Relaxed structures: Pn-3m Cu2O(110) on Fd-3m La2Zr2O7(110)

3 cells of Cu2O(110) on 1 of La2Zr2O7(110), with [1-11] along [1-10]; the film is strained by +3.8% and +3.8% in the plane and −6.7% along its normal. The learned potential PET-MAD placed the film on the substrate, for up to three pairs of terminations. DFT then relaxed up to 6 Å on each side of the interface, with the rest of the substrate held and the rest of the film rigid, and the same atoms of each slab alone.

The interface (96 Cu, 20 La, 118 O and 20 Zr atoms), relaxed in r2SCAN+rVV10:
254
Lattice="7.6252 0 0 0 10.7837 0 0 0 56" pbc="T T F"
O 1.7 8.136 7.209
O 5.925 8.134 7.214
La 3.809 9.623 7.437
Zr 0 9.255 7.534
O 1.493 0.008 7.761
O 6.132 0.007 7.76
O 3.814 0.68 9.082
La 1.927 6.744 9.214
La 5.697 6.744 9.209
O 3.81 8.34 9.248
O 0 2.134 9.303
O 3.813 5.228 9.292
Zr 1.81 1.202 9.378
Zr 5.815 1.199 9.377
O 0 5.549 9.361
O 0.003 8.571 9.368
O 5.368 2.712 10.75
O 2.254 2.711 10.754
O 1.597 10.747 10.9
O 6.027 10.748 10.902
Zr 3.811 4.118 11.06
La 7.624 4.053 11.055
La 3.812 9.314 11.29
Zr 0 9.361 11.281
O 1.597 8.108 11.542
O 6.028 8.105 11.538
O 2.242 5.39 11.564
O 5.381 5.387 11.569
O 3.813 0 13.1
La 1.906 1.348 13.1
La 5.719 1.348 13.1
O 0 2.696 13.1
O 3.813 3.158 13.1
O 0 5.854 13.1
Zr 1.906 6.74 13.1
Zr 5.719 6.74 13.1
O 3.813 7.626 13.1
O 0 10.322 13.1
O 2.233 5.392 14.679
O 5.392 5.392 14.679
O 1.579 8.088 14.679
O 6.046 8.088 14.679
La 0 4.044 15.006
Zr 3.813 4.044 15.006
Zr 0 9.436 15.006
La 3.813 9.436 15.006
O 1.579 0 15.333
O 6.046 0 15.333
O 2.233 2.696 15.333
O 5.392 2.696 15.333
O 3.813 0.462 16.912
Zr 1.906 1.348 16.912
Zr 5.719 1.348 16.912
O 0 2.234 16.912
O 3.813 4.93 16.912
O 0 5.392 16.912
La 1.906 6.74 16.912
La 5.719 6.74 16.912
O 3.813 8.088 16.912
O 0 8.55 16.912
O 1.579 0 18.492
O 6.046 0 18.492
O 2.233 2.696 18.492
O 5.392 2.696 18.492
La 0 4.044 18.819
Zr 3.813 4.044 18.819
Zr 0 9.436 18.819
La 3.813 9.436 18.819
O 2.233 5.392 19.145
O 5.392 5.392 19.145
O 1.579 8.088 19.145
O 6.046 8.088 19.145
O 3.813 0 20.725
La 1.906 1.348 20.725
La 5.719 1.348 20.725
O 0 2.696 20.725
O 3.813 3.158 20.725
O 0 5.854 20.725
Zr 1.906 6.74 20.725
Zr 5.719 6.74 20.725
O 3.813 7.626 20.725
O 0 10.322 20.725
O 2.212 5.374 22.277
O 5.416 5.376 22.284
O 1.579 8.099 22.273
O 6.037 8.101 22.277
La 3.818 9.334 22.545
Zr 7.617 9.364 22.61
Zr 3.822 4.098 22.741
La 7.608 4.016 22.787
O 2.228 2.707 23.014
O 5.404 2.715 23.04
O 1.622 10.742 22.95
O 6.013 10.758 22.953
Zr 1.849 1.251 24.421
Zr 5.811 1.23 24.475
O 0.014 2.147 24.521
O 3.804 5.157 24.491
La 1.929 6.713 24.479
La 5.649 6.718 24.544
O 3.8 8.195 24.472
O 0.002 8.493 24.473
O 3.82 0.76 24.759
O 7.624 5.304 24.82
O 1.464 10.728 26.016
O 6.175 10.71 25.989
Zr 7.506 9.196 26.421
La 3.9 9.561 26.425
O 1.752 8.041 26.479
O 5.823 8.063 26.504
Cu 7.349 5.276 26.667
Cu 1.384 1.072 27.44
Cu 2.197 6.762 27.663
O 5.126 2.19 28.448
O 6.631 5.55 28.358
Cu 4.793 5.521 28.633
O 0.047 9.125 28.565
Cu 6.919 2.219 28.714
Cu 7.22 7.29 28.737
O 1.159 2.296 28.758
Cu 2.035 3.915 28.757
O 2.936 5.522 28.773
O 3.726 9.63 28.785
Cu 4.431 0.574 28.882
Cu 1.864 9.47 28.964
Cu 4.549 3.075 29.93
Cu 7.197 4.7 29.9
Cu 7.003 10.143 29.956
Cu 1.936 1.259 30.095
Cu 4.47 8.555 30.072
Cu 2.11 6.487 30.156
O 2.702 0.224 31.437
O 6.417 0.376 31.391
Cu 7.105 2.105 31.431
O 0.169 3.835 31.426
O 3.886 3.989 31.406
Cu 4.555 5.719 31.4
O 5.208 7.455 31.361
Cu 7.059 7.486 31.392
O 1.286 7.572 31.418
Cu 4.561 0.321 31.478
Cu 2.028 3.917 31.454
Cu 1.985 9.293 31.503
Cu 2.004 1.216 32.802
Cu 4.547 3.012 32.805
Cu 7.088 4.81 32.802
Cu 2.006 6.606 32.805
Cu 4.546 8.405 32.802
Cu 7.089 10.201 32.805
Cu 4.544 0.315 34.203
O 5.235 2.035 34.203
Cu 7.087 2.108 34.202
O 1.314 2.187 34.202
Cu 2.002 3.91 34.203
O 2.693 5.63 34.203
Cu 4.545 5.703 34.202
O 6.397 5.781 34.202
Cu 7.085 7.504 34.203
O 0.152 9.225 34.203
Cu 2.003 9.298 34.202
O 3.855 9.376 34.202
Cu 2.006 1.214 35.601
Cu 4.546 3.013 35.599
Cu 7.089 4.809 35.601
Cu 2.004 6.608 35.599
Cu 4.547 8.403 35.601
Cu 7.088 10.202 35.599
O 2.693 0.238 36.999
Cu 4.545 0.311 36.998
O 6.397 0.389 36.999
Cu 7.085 2.112 37
O 0.152 3.833 36.999
Cu 2.003 3.906 36.998
O 3.855 3.984 36.999
Cu 4.544 5.707 37
O 5.235 7.427 36.999
Cu 7.087 7.5 36.998
O 1.314 7.578 36.999
Cu 2.002 9.302 37
Cu 2.004 1.216 38.395
Cu 4.547 3.012 38.398
Cu 7.088 4.81 38.395
Cu 2.006 6.606 38.398
Cu 4.546 8.405 38.395
Cu 7.089 10.201 38.398
Cu 4.544 0.315 39.797
O 5.235 2.035 39.796
Cu 7.087 2.108 39.795
O 1.314 2.187 39.795
Cu 2.002 3.91 39.797
O 2.693 5.63 39.796
Cu 4.545 5.703 39.795
O 6.397 5.781 39.795
Cu 7.085 7.504 39.797
O 0.152 9.225 39.796
Cu 2.003 9.298 39.795
O 3.855 9.376 39.795
Cu 2.006 1.214 41.194
Cu 4.546 3.013 41.192
Cu 7.089 4.809 41.194
Cu 2.004 6.608 41.192
Cu 4.547 8.403 41.194
Cu 7.088 10.202 41.192
O 2.693 0.238 42.592
Cu 4.545 0.311 42.591
O 6.397 0.389 42.592
Cu 7.085 2.112 42.593
O 0.152 3.833 42.592
Cu 2.003 3.906 42.591
O 3.855 3.984 42.592
Cu 4.544 5.707 42.593
O 5.235 7.427 42.592
Cu 7.087 7.5 42.591
O 1.314 7.578 42.592
Cu 2.002 9.302 42.593
Cu 2.004 1.216 43.988
Cu 4.547 3.012 43.991
Cu 7.088 4.81 43.988
Cu 2.006 6.606 43.991
Cu 4.546 8.405 43.988
Cu 7.089 10.201 43.991
O 5.252 2.005 45.339
O 2.71 5.6 45.339
O 0.169 9.194 45.339
Cu 4.596 0.261 45.379
Cu 7.114 2.047 45.376
O 1.352 2.128 45.436
Cu 2.054 3.856 45.379
Cu 4.572 5.641 45.376
O 6.435 5.723 45.436
Cu 7.137 7.45 45.379
Cu 2.03 9.236 45.376
O 3.893 9.317 45.436
Cu 4.447 3.148 46.582
Cu 1.905 6.743 46.582
Cu 6.988 10.338 46.582
Cu 2.068 1.117 46.83
Cu 7.152 4.711 46.83
Cu 4.61 8.306 46.83
Cu 4.589 0.148 48.108
Cu 7.21 2.006 48.112
Cu 2.047 3.742 48.108
Cu 4.668 5.601 48.112
Cu 7.131 7.337 48.108
Cu 2.126 9.195 48.112
O 2.778 0.104 48.168
O 6.437 0.319 48.228
O 0.236 3.698 48.168
O 3.896 3.913 48.228
O 5.32 7.293 48.168
O 1.354 7.508 48.228
Cu 4.944 2.423 48.809
Cu 2.402 6.018 48.809
Cu 7.486 9.612 48.809

The strained slab of Pn-3m Cu2O(110) alone (96 Cu and 48 O atoms), relaxed in r2SCAN+rVV10:
144
Lattice="7.6252 0 0 0 10.7837 0 0 0 34.56" pbc="T T F"
Cu 6.963 4.195 6.911
Cu 3.141 7.444 7.141
Cu 3.295 2.029 7.195
O 5.232 1.81 7.427
O 1.353 2.173 7.362
O 2.723 5.606 7.425
O 3.637 9.246 7.417
O 7.603 9.336 7.421
Cu 7.113 1.925 7.479
Cu 1.81 3.984 7.498
Cu 4.629 0.026 7.612
Cu 4.587 5.539 7.638
O 6.404 5.87 7.552
Cu 7.044 7.615 7.625
Cu 1.781 9.435 7.604
Cu 1.751 1.149 8.906
Cu 4.813 2.948 8.878
Cu 4.503 8.514 8.92
Cu 6.998 10.232 8.867
Cu 1.93 6.37 8.963
Cu 7.124 5.051 9.111
O 3.962 3.947 10.216
O 2.631 0.222 10.276
Cu 4.496 0.277 10.294
O 6.359 0.412 10.321
Cu 7.113 2.114 10.297
O 0.228 3.823 10.331
Cu 2.093 3.904 10.284
Cu 4.593 5.699 10.309
O 1.301 7.531 10.285
O 5.217 7.452 10.278
Cu 7.073 7.492 10.313
Cu 1.972 9.265 10.302
Cu 2.002 1.211 11.682
Cu 4.545 3.007 11.684
Cu 7.086 4.806 11.682
Cu 2.003 6.602 11.684
Cu 4.544 8.4 11.682
Cu 7.087 10.196 11.684
Cu 4.541 0.311 13.083
O 5.233 2.031 13.082
Cu 7.085 2.104 13.081
O 1.311 2.182 13.082
Cu 2 3.905 13.083
O 2.691 5.625 13.082
Cu 4.543 5.698 13.081
O 6.395 5.777 13.082
Cu 7.083 7.5 13.083
O 0.149 9.22 13.082
Cu 2.001 9.293 13.081
O 3.853 9.371 13.082
Cu 2.003 1.21 14.481
Cu 4.544 3.008 14.478
Cu 7.087 4.804 14.481
Cu 2.002 6.603 14.478
Cu 4.545 8.399 14.481
Cu 7.086 10.198 14.478
O 2.691 0.234 15.879
Cu 4.543 0.307 15.878
O 6.395 0.385 15.878
Cu 7.083 2.108 15.88
O 0.149 3.828 15.879
Cu 2.001 3.901 15.878
O 3.853 3.979 15.878
Cu 4.541 5.702 15.88
O 5.233 7.423 15.879
Cu 7.085 7.496 15.878
O 1.311 7.574 15.878
Cu 2 9.297 15.88
Cu 2.002 1.211 17.275
Cu 4.545 3.007 17.277
Cu 7.086 4.806 17.275
Cu 2.003 6.602 17.277
Cu 4.544 8.4 17.275
Cu 7.087 10.196 17.277
Cu 4.541 0.311 18.676
O 5.233 2.031 18.675
Cu 7.085 2.104 18.674
O 1.311 2.182 18.675
Cu 2 3.905 18.676
O 2.691 5.625 18.675
Cu 4.543 5.698 18.674
O 6.395 5.777 18.675
Cu 7.083 7.5 18.676
O 0.149 9.22 18.675
Cu 2.001 9.293 18.674
O 3.853 9.371 18.675
Cu 2.003 1.21 20.074
Cu 4.544 3.008 20.071
Cu 7.087 4.804 20.074
Cu 2.002 6.603 20.071
Cu 4.545 8.399 20.074
Cu 7.086 10.198 20.071
O 2.691 0.234 21.472
Cu 4.543 0.307 21.471
O 6.395 0.385 21.471
Cu 7.083 2.108 21.473
O 0.149 3.828 21.472
Cu 2.001 3.901 21.471
O 3.853 3.979 21.471
Cu 4.541 5.702 21.473
O 5.233 7.423 21.472
Cu 7.085 7.496 21.471
O 1.311 7.574 21.471
Cu 2 9.297 21.473
Cu 2.002 1.211 22.868
Cu 4.545 3.007 22.87
Cu 7.086 4.806 22.868
Cu 2.003 6.602 22.87
Cu 4.544 8.4 22.868
Cu 7.087 10.196 22.87
O 5.25 2 24.219
O 2.708 5.595 24.219
O 0.166 9.19 24.219
Cu 4.593 0.257 24.258
Cu 7.112 2.042 24.256
O 1.349 2.123 24.316
Cu 2.052 3.851 24.258
Cu 4.57 5.637 24.256
O 6.433 5.718 24.316
Cu 7.135 7.446 24.258
Cu 2.028 9.231 24.256
O 3.891 9.313 24.316
Cu 4.444 3.144 25.461
Cu 1.902 6.739 25.461
Cu 6.986 10.333 25.461
Cu 2.066 1.112 25.709
Cu 7.149 4.707 25.709
Cu 4.608 8.301 25.709
O 2.776 0.099 27.048
Cu 4.587 0.143 26.988
Cu 7.207 2.002 26.992
O 0.234 3.694 27.048
Cu 2.045 3.738 26.988
Cu 4.665 5.596 26.992
O 5.318 7.288 27.048
Cu 7.129 7.332 26.988
Cu 2.124 9.191 26.992
O 6.435 0.314 27.107
O 3.893 3.909 27.107
O 1.352 7.503 27.107
Cu 4.942 2.418 27.689
Cu 2.4 6.013 27.689
Cu 7.483 9.607 27.689
